Relaxed crystal structures

Ni7Nb16VO48 (C2), relaxed in r2SCAN+U:
{"group": "C2", "cell": {"a": 10.054, "b": 11.416, "c": 14.102, "beta": 90.04}, "sites": [["V", "2a", 0, 0.0762, 0], ["Ni", "2a", 0, 0.5772, 0], ["Ni", "4c", 0.2485, 0.4221, 0], ["Ni", "2b", 0, 0.3272, 0.5], ["Ni", "2b", 0, 0.8273, 0.5], ["Ni", "4c", 0.2498, 0.173, 0.5001], ["Nb", "4c", 0.2487, 0.1587, 0.1596], ["Nb", "4c", 0.2466, 0.6591, 0.1603], ["Nb", "4c", 0.9978, 0.3419, 0.1598], ["Nb", "4c", 0.9975, 0.8404, 0.1597], ["Nb", "4c", 0.9979, 0.0914, 0.3413], ["Nb", "4c", 0.9976, 0.591, 0.342], ["Nb", "4c", 0.248, 0.409, 0.3416], ["Nb", "4c", 0.2475, 0.9089, 0.3416], ["O", "4c", 0.3302, 0.058, 0.0787], ["O", "4c", 0.328, 0.5579, 0.0798], ["O", "4c", 0.0797, 0.442, 0.0788], ["O", "4c", 0.0815, 0.9405, 0.0792], ["O", "4c", 0.0803, 0.1921, 0.4215], ["O", "4c", 0.0804, 0.6922, 0.4216], ["O", "4c", 0.3303, 0.3079, 0.4216], ["O", "4c", 0.3304, 0.8082, 0.4215], ["O", "4c", 0.0861, 0.1973, 0.0963], ["O", "4c", 0.085, 0.6961, 0.0952], ["O", "4c", 0.3356, 0.3038, 0.095], ["O", "4c", 0.3363, 0.8033, 0.095], ["O", "4c", 0.3355, 0.0537, 0.4059], ["O", "4c", 0.3358, 0.5537, 0.4056], ["O", "4c", 0.0857, 0.4466, 0.4059], ["O", "4c", 0.0857, 0.9464, 0.4057], ["O", "4c", 0.9128, 0.1881, 0.2447], ["O", "4c", 0.9127, 0.6883, 0.2449], ["O", "4c", 0.1627, 0.3124, 0.2449], ["O", "4c", 0.1628, 0.8116, 0.2447], ["O", "4c", 0.1624, 0.0618, 0.2561], ["O", "4c", 0.1618, 0.5618, 0.2566], ["O", "4c", 0.9121, 0.4385, 0.2563], ["O", "4c", 0.9125, 0.938, 0.2562]]}

Ni8Nb15MoO48 (P1), relaxed in r2SCAN+U:
{"group": "P1", "cell": {"a": 14.072, "b": 7.599, "c": 7.59, "alpha": 97.18, "beta": 89.92, "gamma": 90.02}, "sites": [["Mo", "1a", 0.1592, 0.9148, 0.5909], ["Ni", "1a", -0.0007, 0.0796, 0.9227], ["Ni", "1a", 0.0013, 0.5779, 0.4219], ["Ni", "1a", -0.0007, 0.6705, 0.8272], ["Ni", "1a", 0.0004, 0.1721, 0.3262], ["Ni", "1a", 0.4993, 0.328, 0.6737], ["Ni", "1a", 0.4997, 0.8266, 0.1729], ["Ni", "1a", 0.499, 0.4229, 0.0782], ["Ni", "1a", 0.4998, 0.9227, 0.5773], ["Nb", "1a", 0.1595, 0.4057, 0.0884], ["Nb", "1a", 0.1588, 0.341, 0.6567], ["Nb", "1a", 0.1571, 0.8374, 0.1617], ["Nb", "1a", 0.3413, 0.0874, 0.9078], ["Nb", "1a", 0.3396, 0.5916, 0.4084], ["Nb", "1a", 0.3399, 0.6583, 0.8398], ["Nb", "1a", 0.3416, 0.158, 0.3402], ["Nb", "1a", 0.8414, 0.9109, 0.5929], ["Nb", "1a", 0.8412, 0.4116, 0.0935], ["Nb", "1a", 0.841, 0.3435, 0.6598], ["Nb", "1a", 0.8414, 0.8438, 0.1598], ["Nb", "1a", 0.6589, 0.0938, 0.9108], ["Nb", "1a", 0.6588, 0.5937, 0.4108], ["Nb", "1a", 0.6586, 0.1611, 0.3435], ["Nb", "1a", 0.6586, 0.661, 0.8436], ["O", "1a", 0.0789, 0.3875, 0.2719], ["O", "1a", 0.0798, 0.8905, 0.7638], ["O", "1a", 0.0777, 0.5226, 0.6389], ["O", "1a", 0.0785, 0.0219, 0.1339], ["O", "1a", 0.4212, 0.2719, 0.8898], ["O", "1a", 0.4212, 0.7731, 0.3879], ["O", "1a", 0.4212, 0.6384, 0.0216], ["O", "1a", 0.4213, 0.1385, 0.5242], ["O", "1a", 0.9223, 0.7284, 0.6117], ["O", "1a", 0.9212, 0.2274, 0.1115], ["O", "1a", 0.9214, 0.3624, 0.4765], ["O", "1a", 0.9221, 0.862, 0.9756], ["O", "1a", 0.5787, 0.1121, 0.7274], ["O", "1a", 0.5786, 0.6115, 0.2274], ["O", "1a", 0.5787, 0.9772, 0.3618], ["O", "1a", 0.5785, 0.4775, 0.8622], ["O", "1a", 0.0942, 0.2813, 0.8884], ["O", "1a", 0.0966, 0.7778, 0.3865], ["O", "1a", 0.0941, 0.6397, 0.0303], ["O", "1a", 0.0941, 0.1392, 0.5313], ["O", "1a", 0.4048, 0.3889, 0.2838], ["O", "1a", 0.4061, 0.8892, 0.7825], ["O", "1a", 0.4045, 0.5324, 0.6397], ["O", "1a", 0.4053, 0.0312, 0.1409], ["O", "1a", 0.9059, 0.1108, 0.7172], ["O", "1a", 0.9059, 0.6111, 0.2169], ["O", "1a", 0.9058, 0.9676, 0.3597], ["O", "1a", 0.9055, 0.4677, 0.8601], ["O", "1a", 0.5945, 0.718, 0.6109], ["O", "1a", 0.5944, 0.2178, 0.111], ["O", "1a", 0.5945, 0.3608, 0.4683], ["O", "1a", 0.5946, 0.8609, 0.9681], ["O", "1a", 0.2447, 0.1005, 0.7252], ["O", "1a", 0.2453, 0.5983, 0.2206], ["O", "1a", 0.2436, 0.4732, 0.85], ["O", "1a", 0.243, 0.9761, 0.3561], ["O", "1a", 0.2554, 0.2233, 0.1012], ["O", "1a", 0.2552, 0.7243, 0.5981], ["O", "1a", 0.255, 0.3503, 0.4743], ["O", "1a", 0.2556, 0.8507, 0.9757], ["O", "1a", 0.7559, 0.2759, 0.8992], ["O", "1a", 0.7561, 0.7756, 0.3988], ["O", "1a", 0.756, 0.1492, 0.5253], ["O", "1a", 0.7561, 0.6495, 0.0254], ["O", "1a", 0.7444, 0.8996, 0.7753], ["O", "1a", 0.7442, 0.3995, 0.2756], ["O", "1a", 0.7443, 0.526, 0.6491], ["O", "1a", 0.7444, 0.0256, 0.1491]]}

Ni8Nb15WO48 (P1), relaxed in r2SCAN+U:
{"group": "P1", "cell": {"a": 14.074, "b": 7.604, "c": 7.588, "alpha": 97.14, "beta": 89.83, "gamma": 90.07}, "sites": [["W", "1a", 0.1606, 0.9168, 0.5886], ["Ni", "1a", -0.0002, 0.0787, 0.9215], ["Ni", "1a", 0.0009, 0.5781, 0.421], ["Ni", "1a", -0.0005, 0.6726, 0.8258], ["Ni", "1a", 0.0002, 0.1723, 0.3258], ["Ni", "1a", 0.4996, 0.3278, 0.6742], ["Ni", "1a", 0.4999, 0.8261, 0.1734], ["Ni", "1a", 0.4994, 0.4227, 0.0785], ["Ni", "1a", 0.5001, 0.9223, 0.5774], ["Nb", "1a", 0.16, 0.4049, 0.0887], ["Nb", "1a", 0.1586, 0.3432, 0.6575], ["Nb", "1a", 0.1562, 0.8359, 0.1604], ["Nb", "1a", 0.3416, 0.0868, 0.9086], ["Nb", "1a", 0.3394, 0.5912, 0.409], ["Nb", "1a", 0.3403, 0.6583, 0.8403], ["Nb", "1a", 0.3421, 0.1585, 0.3409], ["Nb", "1a", 0.8413, 0.9113, 0.5924], ["Nb", "1a", 0.8414, 0.4114, 0.0928], ["Nb", "1a", 0.841, 0.3436, 0.6596], ["Nb", "1a", 0.8412, 0.8437, 0.1594], ["Nb", "1a", 0.6589, 0.0935, 0.9107], ["Nb", "1a", 0.659, 0.5933, 0.4107], ["Nb", "1a", 0.6587, 0.1611, 0.3434], ["Nb", "1a", 0.6587, 0.661, 0.8435], ["O", "1a", 0.0789, 0.3876, 0.2717], ["O", "1a", 0.0796, 0.8902, 0.7633], ["O", "1a", 0.0775, 0.5234, 0.6378], ["O", "1a", 0.0786, 0.0219, 0.1342], ["O", "1a", 0.4213, 0.2714, 0.8907], ["O", "1a", 0.4212, 0.7727, 0.3883], ["O", "1a", 0.4214, 0.638, 0.0219], ["O", "1a", 0.4214, 0.1382, 0.5246], ["O", "1a", 0.9217, 0.7283, 0.6106], ["O", "1a", 0.9214, 0.2276, 0.1107], ["O", "1a", 0.9213, 0.3624, 0.4759], ["O", "1a", 0.9219, 0.8622, 0.9752], ["O", "1a", 0.5787, 0.1119, 0.7275], ["O", "1a", 0.5786, 0.6111, 0.2276], ["O", "1a", 0.5787, 0.9771, 0.3618], ["O", "1a", 0.5786, 0.4774, 0.8622], ["O", "1a", 0.0945, 0.2817, 0.8884], ["O", "1a", 0.0963, 0.7773, 0.3854], ["O", "1a", 0.094, 0.6393, 0.0297], ["O", "1a", 0.0941, 0.1407, 0.5322], ["O", "1a", 0.4048, 0.3882, 0.2842], ["O", "1a", 0.4064, 0.889, 0.7829], ["O", "1a", 0.4046, 0.5321, 0.6401], ["O", "1a", 0.4052, 0.0306, 0.1421], ["O", "1a", 0.9058, 0.1109, 0.7166], ["O", "1a", 0.9058, 0.6111, 0.2162], ["O", "1a", 0.9057, 0.9678, 0.359], ["O", "1a", 0.9055, 0.468, 0.8593], ["O", "1a", 0.5945, 0.7177, 0.6108], ["O", "1a", 0.5944, 0.2175, 0.1109], ["O", "1a", 0.5944, 0.3604, 0.4683], ["O", "1a", 0.5945, 0.8606, 0.9681], ["O", "1a", 0.2452, 0.1004, 0.726], ["O", "1a", 0.2455, 0.5978, 0.2207], ["O", "1a", 0.2436, 0.4734, 0.8506], ["O", "1a", 0.2422, 0.9762, 0.3596], ["O", "1a", 0.2554, 0.2225, 0.102], ["O", "1a", 0.2553, 0.7235, 0.5985], ["O", "1a", 0.2551, 0.3501, 0.4748], ["O", "1a", 0.2561, 0.8505, 0.9767], ["O", "1a", 0.7559, 0.2756, 0.8989], ["O", "1a", 0.756, 0.7755, 0.3984], ["O", "1a", 0.756, 0.1492, 0.5249], ["O", "1a", 0.756, 0.6495, 0.025], ["O", "1a", 0.7443, 0.8994, 0.775], ["O", "1a", 0.7442, 0.3993, 0.2751], ["O", "1a", 0.7442, 0.5257, 0.6487], ["O", "1a", 0.7444, 0.0255, 0.1487]]}

Ni7CrNb16O48 (C2), relaxed in r2SCAN+U:
{"group": "C2", "cell": {"a": 10.053, "b": 11.403, "c": 14.094, "beta": 90.13}, "sites": [["Ni", "2a", 0, 0, 0], ["Ni", "2a", 0, 0.5001, 0], ["Ni", "2b", 0, 0.2492, 0.5], ["Ni", "4c", 0.2497, 0.0952, 0.5004], ["Ni", "4c", 0.2498, 0.8458, 0], ["Cr", "2b", 0, 0.7488, 0.5], ["Nb", "4c", 0.0009, 0.014, 0.6595], ["Nb", "4c", 0.0018, 0.2636, 0.8417], ["Nb", "4c", 0.0017, 0.7642, 0.8412], ["Nb", "4c", 0.0029, 0.5125, 0.6601], ["Nb", "4c", 0.2477, 0.3325, 0.3407], ["Nb", "4c", 0.2482, 0.5815, 0.1589], ["Nb", "4c", 0.2486, 0.0819, 0.1584], ["Nb", "4c", 0.2489, 0.832, 0.3404], ["O", "4c", 0.0813, 0.1147, 0.4211], ["O", "4c", 0.0808, 0.3649, 0.0786], ["O", "4c", 0.081, 0.613, 0.4211], ["O", "4c", 0.0806, 0.8651, 0.0786], ["O", "4c", 0.0861, 0.1194, 0.0943], ["O", "4c", 0.0858, 0.361, 0.7441], ["O", "4c", 0.086, 0.6191, 0.0946], ["O", "4c", 0.0863, 0.8684, 0.4052], ["O", "4c", 0.0867, 0.1112, 0.7561], ["O", "4c", 0.0871, 0.3682, 0.4056], ["O", "4c", 0.0869, 0.6116, 0.7563], ["O", "4c", 0.0865, 0.861, 0.7444], ["O", "4c", 0.1631, 0.7346, 0.244], ["O", "4c", 0.163, 0.9762, 0.5949], ["O", "4c", 0.1641, 0.2267, 0.9055], ["O", "4c", 0.1637, 0.2348, 0.2443], ["O", "4c", 0.1642, 0.4767, 0.5944], ["O", "4c", 0.1645, 0.4837, 0.256], ["O", "4c", 0.164, 0.7266, 0.9058], ["O", "4c", 0.1637, 0.9851, 0.2553], ["O", "4c", 0.1659, 0.7326, 0.5774], ["O", "4c", 0.1694, 0.2308, 0.5787], ["O", "4c", 0.1692, 0.4807, 0.9215], ["O", "4c", 0.1692, 0.981, 0.9213]]}

Ni8HfNb15O48 (P1), relaxed in r2SCAN+U:
{"group": "P1", "cell": {"a": 14.081, "b": 7.594, "c": 7.583, "alpha": 97.08, "beta": 90, "gamma": 90.13}, "sites": [["Hf", "1a", 0.16, 0.9093, 0.5863], ["Ni", "1a", -0.0006, 0.0773, 0.9245], ["Ni", "1a", 0.0016, 0.5797, 0.4196], ["Ni", "1a", -0.0001, 0.6781, 0.8257], ["Ni", "1a", 0.0005, 0.1763, 0.3256], ["Ni", "1a", 0.499, 0.3267, 0.6737], ["Ni", "1a", 0.4991, 0.8264, 0.1728], ["Ni", "1a", 0.4986, 0.4225, 0.0783], ["Ni", "1a", 0.4993, 0.9222, 0.5774], ["Nb", "1a", 0.1603, 0.4055, 0.0865], ["Nb", "1a", 0.1577, 0.3431, 0.6539], ["Nb", "1a", 0.1549, 0.8384, 0.1547], ["Nb", "1a", 0.3404, 0.087, 0.905], ["Nb", "1a", 0.3397, 0.5903, 0.407], ["Nb", "1a", 0.3408, 0.6551, 0.837], ["Nb", "1a", 0.3414, 0.1566, 0.3388], ["Nb", "1a", 0.842, 0.9131, 0.5954], ["Nb", "1a", 0.8412, 0.4124, 0.0924], ["Nb", "1a", 0.8418, 0.3465, 0.6604], ["Nb", "1a", 0.8402, 0.8439, 0.1641], ["Nb", "1a", 0.6589, 0.0941, 0.9112], ["Nb", "1a", 0.6589, 0.5933, 0.4113], ["Nb", "1a", 0.6591, 0.1605, 0.3445], ["Nb", "1a", 0.6585, 0.6611, 0.8442], ["O", "1a", 0.0787, 0.3906, 0.2699], ["O", "1a", 0.0682, 0.9001, 0.7871], ["O", "1a", 0.0807, 0.5347, 0.6373], ["O", "1a", 0.0758, 0.0283, 0.1302], ["O", "1a", 0.4217, 0.2713, 0.8904], ["O", "1a", 0.4218, 0.7722, 0.388], ["O", "1a", 0.4218, 0.6383, 0.0218], ["O", "1a", 0.4212, 0.1368, 0.5235], ["O", "1a", 0.921, 0.7275, 0.6106], ["O", "1a", 0.9245, 0.2257, 0.0996], ["O", "1a", 0.9214, 0.3632, 0.475], ["O", "1a", 0.9186, 0.8636, 0.9784], ["O", "1a", 0.5791, 0.1116, 0.7274], ["O", "1a", 0.5793, 0.6112, 0.2273], ["O", "1a", 0.5793, 0.9768, 0.3623], ["O", "1a", 0.5793, 0.4766, 0.8623], ["O", "1a", 0.0931, 0.2831, 0.887], ["O", "1a", 0.091, 0.7808, 0.3746], ["O", "1a", 0.0941, 0.6394, 0.0258], ["O", "1a", 0.0916, 0.1484, 0.5313], ["O", "1a", 0.405, 0.3873, 0.283], ["O", "1a", 0.4063, 0.8892, 0.7817], ["O", "1a", 0.4071, 0.5297, 0.6396], ["O", "1a", 0.4053, 0.0309, 0.1409], ["O", "1a", 0.9076, 0.1114, 0.7232], ["O", "1a", 0.9056, 0.6104, 0.2167], ["O", "1a", 0.9054, 0.9704, 0.3615], ["O", "1a", 0.9067, 0.4711, 0.8592], ["O", "1a", 0.5951, 0.7175, 0.6109], ["O", "1a", 0.5953, 0.218, 0.1116], ["O", "1a", 0.5957, 0.3604, 0.4687], ["O", "1a", 0.5952, 0.8606, 0.9687], ["O", "1a", 0.2446, 0.1082, 0.727], ["O", "1a", 0.2444, 0.6006, 0.2206], ["O", "1a", 0.2438, 0.4736, 0.8519], ["O", "1a", 0.2417, 0.9754, 0.3495], ["O", "1a", 0.2551, 0.2232, 0.1008], ["O", "1a", 0.259, 0.7155, 0.6001], ["O", "1a", 0.2553, 0.3502, 0.4731], ["O", "1a", 0.2553, 0.8501, 0.9716], ["O", "1a", 0.7567, 0.2768, 0.8986], ["O", "1a", 0.7565, 0.7758, 0.4003], ["O", "1a", 0.7574, 0.1499, 0.5272], ["O", "1a", 0.7565, 0.6463, 0.026], ["O", "1a", 0.7446, 0.9, 0.776], ["O", "1a", 0.7458, 0.3989, 0.2751], ["O", "1a", 0.7451, 0.5263, 0.6495], ["O", "1a", 0.7445, 0.0265, 0.1501]]}

Ni8CrNb15O48 (P1), relaxed in r2SCAN+U:
{"group": "P1", "cell": {"a": 14.037, "b": 7.573, "c": 7.578, "alpha": 97.32, "beta": 89.99, "gamma": 89.86}, "sites": [["Cr", "1a", 0.1584, 0.9126, 0.5918], ["Ni", "1a", 0.0007, 0.0774, 0.9214], ["Ni", "1a", 0.0037, 0.5782, 0.4252], ["Ni", "1a", 0.0018, 0.6669, 0.8276], ["Ni", "1a", 0.0014, 0.1686, 0.3274], ["Ni", "1a", 0.4982, 0.3291, 0.673], ["Ni", "1a", 0.4988, 0.8275, 0.1715], ["Ni", "1a", 0.4975, 0.4228, 0.0776], ["Ni", "1a", 0.4991, 0.9232, 0.5773], ["Nb", "1a", 0.158, 0.4057, 0.0882], ["Nb", "1a", 0.1589, 0.3307, 0.6543], ["Nb", "1a", 0.1586, 0.839, 0.1697], ["Nb", "1a", 0.3391, 0.0873, 0.9038], ["Nb", "1a", 0.338, 0.5949, 0.4106], ["Nb", "1a", 0.3366, 0.6592, 0.8415], ["Nb", "1a", 0.3417, 0.1581, 0.3377], ["Nb", "1a", 0.8421, 0.9095, 0.5932], ["Nb", "1a", 0.8422, 0.4105, 0.0947], ["Nb", "1a", 0.8417, 0.3434, 0.66], ["Nb", "1a", 0.8427, 0.8434, 0.1582], ["Nb", "1a", 0.6589, 0.0946, 0.9105], ["Nb", "1a", 0.6586, 0.5945, 0.4099], ["Nb", "1a", 0.6588, 0.1607, 0.3438], ["Nb", "1a", 0.6586, 0.6605, 0.8438], ["O", "1a", 0.0792, 0.3853, 0.2747], ["O", "1a", 0.0864, 0.8857, 0.7539], ["O", "1a", 0.0775, 0.515, 0.6408], ["O", "1a", 0.0786, 0.0203, 0.1329], ["O", "1a", 0.4194, 0.2722, 0.8869], ["O", "1a", 0.4206, 0.7745, 0.3871], ["O", "1a", 0.4197, 0.6387, 0.0208], ["O", "1a", 0.4213, 0.1397, 0.5235], ["O", "1a", 0.9245, 0.7277, 0.6135], ["O", "1a", 0.922, 0.2243, 0.1112], ["O", "1a", 0.9221, 0.361, 0.4762], ["O", "1a", 0.9243, 0.8603, 0.9737], ["O", "1a", 0.5786, 0.1128, 0.7268], ["O", "1a", 0.5782, 0.6118, 0.2261], ["O", "1a", 0.5789, 0.9766, 0.3615], ["O", "1a", 0.5779, 0.4774, 0.8619], ["O", "1a", 0.0932, 0.2777, 0.8891], ["O", "1a", 0.0994, 0.7836, 0.3987], ["O", "1a", 0.0937, 0.64, 0.0343], ["O", "1a", 0.0961, 0.1256, 0.5305], ["O", "1a", 0.4038, 0.3927, 0.2835], ["O", "1a", 0.4051, 0.8884, 0.7818], ["O", "1a", 0.4018, 0.535, 0.6392], ["O", "1a", 0.4058, 0.0328, 0.1372], ["O", "1a", 0.9074, 0.1097, 0.7172], ["O", "1a", 0.9073, 0.6107, 0.2179], ["O", "1a", 0.9066, 0.9661, 0.3599], ["O", "1a", 0.9066, 0.4671, 0.8612], ["O", "1a", 0.5944, 0.7184, 0.6112], ["O", "1a", 0.5944, 0.2186, 0.1114], ["O", "1a", 0.5945, 0.3617, 0.4684], ["O", "1a", 0.5946, 0.8616, 0.9679], ["O", "1a", 0.241, 0.0907, 0.7205], ["O", "1a", 0.2441, 0.5985, 0.2209], ["O", "1a", 0.2427, 0.4694, 0.8484], ["O", "1a", 0.2454, 0.9761, 0.3525], ["O", "1a", 0.255, 0.2238, 0.1001], ["O", "1a", 0.2506, 0.7343, 0.5981], ["O", "1a", 0.2543, 0.3504, 0.474], ["O", "1a", 0.2543, 0.8514, 0.9776], ["O", "1a", 0.7565, 0.2764, 0.8993], ["O", "1a", 0.7568, 0.7756, 0.3986], ["O", "1a", 0.7567, 0.1486, 0.5262], ["O", "1a", 0.7567, 0.6492, 0.0261], ["O", "1a", 0.7452, 0.8993, 0.7759], ["O", "1a", 0.7448, 0.3993, 0.2763], ["O", "1a", 0.7451, 0.5267, 0.6492], ["O", "1a", 0.7452, 0.0256, 0.149]]}

Ni8CrNb15O48 (P1), relaxed in r2SCANh:
{"group": "P1", "cell": {"a": 13.985, "b": 7.542, "c": 7.55, "alpha": 97.27, "beta": 90.02, "gamma": 89.84}, "sites": [["Cr", "1a", 0.1577, 0.9127, 0.5916], ["Ni", "1a", 0.0006, 0.0773, 0.9221], ["Ni", "1a", 0.0037, 0.5777, 0.4257], ["Ni", "1a", 0.0018, 0.6666, 0.8277], ["Ni", "1a", 0.0017, 0.1681, 0.3274], ["Ni", "1a", 0.4983, 0.3289, 0.6731], ["Ni", "1a", 0.4988, 0.8274, 0.1716], ["Ni", "1a", 0.4974, 0.4231, 0.0774], ["Ni", "1a", 0.4991, 0.9235, 0.5771], ["Nb", "1a", 0.1576, 0.4055, 0.0881], ["Nb", "1a", 0.159, 0.3304, 0.6541], ["Nb", "1a", 0.1589, 0.8392, 0.1695], ["Nb", "1a", 0.3392, 0.0875, 0.9032], ["Nb", "1a", 0.338, 0.5957, 0.4107], ["Nb", "1a", 0.3368, 0.6591, 0.8412], ["Nb", "1a", 0.3421, 0.1583, 0.3374], ["Nb", "1a", 0.8423, 0.9091, 0.5936], ["Nb", "1a", 0.8423, 0.4105, 0.0952], ["Nb", "1a", 0.842, 0.3434, 0.6601], ["Nb", "1a", 0.843, 0.8435, 0.1584], ["Nb", "1a", 0.6588, 0.0948, 0.9106], ["Nb", "1a", 0.6584, 0.5946, 0.4099], ["Nb", "1a", 0.6587, 0.1606, 0.3441], ["Nb", "1a", 0.6585, 0.6603, 0.8441], ["O", "1a", 0.0793, 0.3851, 0.2751], ["O", "1a", 0.0868, 0.8854, 0.7534], ["O", "1a", 0.0774, 0.5148, 0.6411], ["O", "1a", 0.0786, 0.0203, 0.133], ["O", "1a", 0.4196, 0.2725, 0.8868], ["O", "1a", 0.4208, 0.7748, 0.3869], ["O", "1a", 0.4199, 0.6389, 0.0207], ["O", "1a", 0.4215, 0.1398, 0.5235], ["O", "1a", 0.9248, 0.7273, 0.6138], ["O", "1a", 0.9221, 0.224, 0.1115], ["O", "1a", 0.9224, 0.3606, 0.4764], ["O", "1a", 0.9246, 0.8601, 0.9737], ["O", "1a", 0.5786, 0.1127, 0.7267], ["O", "1a", 0.5781, 0.6118, 0.2259], ["O", "1a", 0.5788, 0.9764, 0.3615], ["O", "1a", 0.5778, 0.4772, 0.862], ["O", "1a", 0.093, 0.2771, 0.8891], ["O", "1a", 0.0994, 0.7837, 0.3993], ["O", "1a", 0.0937, 0.64, 0.034], ["O", "1a", 0.096, 0.1248, 0.5301], ["O", "1a", 0.4038, 0.3931, 0.2832], ["O", "1a", 0.4052, 0.8884, 0.7814], ["O", "1a", 0.4019, 0.5348, 0.6391], ["O", "1a", 0.4061, 0.0328, 0.1369], ["O", "1a", 0.9077, 0.1093, 0.7177], ["O", "1a", 0.9076, 0.6106, 0.2185], ["O", "1a", 0.9069, 0.9662, 0.36], ["O", "1a", 0.9069, 0.4672, 0.8615], ["O", "1a", 0.5943, 0.7187, 0.6113], ["O", "1a", 0.5943, 0.2188, 0.1114], ["O", "1a", 0.5945, 0.3617, 0.4687], ["O", "1a", 0.5946, 0.8615, 0.9682], ["O", "1a", 0.2408, 0.0908, 0.7199], ["O", "1a", 0.2439, 0.5988, 0.2206], ["O", "1a", 0.2426, 0.469, 0.8482], ["O", "1a", 0.2456, 0.9761, 0.3516], ["O", "1a", 0.2552, 0.2238, 0.0998], ["O", "1a", 0.2506, 0.7345, 0.598], ["O", "1a", 0.2543, 0.3506, 0.4738], ["O", "1a", 0.2544, 0.8515, 0.9771], ["O", "1a", 0.7567, 0.2765, 0.8994], ["O", "1a", 0.757, 0.7757, 0.3987], ["O", "1a", 0.7568, 0.1484, 0.5266], ["O", "1a", 0.757, 0.6491, 0.0265], ["O", "1a", 0.7452, 0.8991, 0.7763], ["O", "1a", 0.7448, 0.3992, 0.2766], ["O", "1a", 0.7451, 0.5268, 0.6492], ["O", "1a", 0.7452, 0.0257, 0.1491]]}
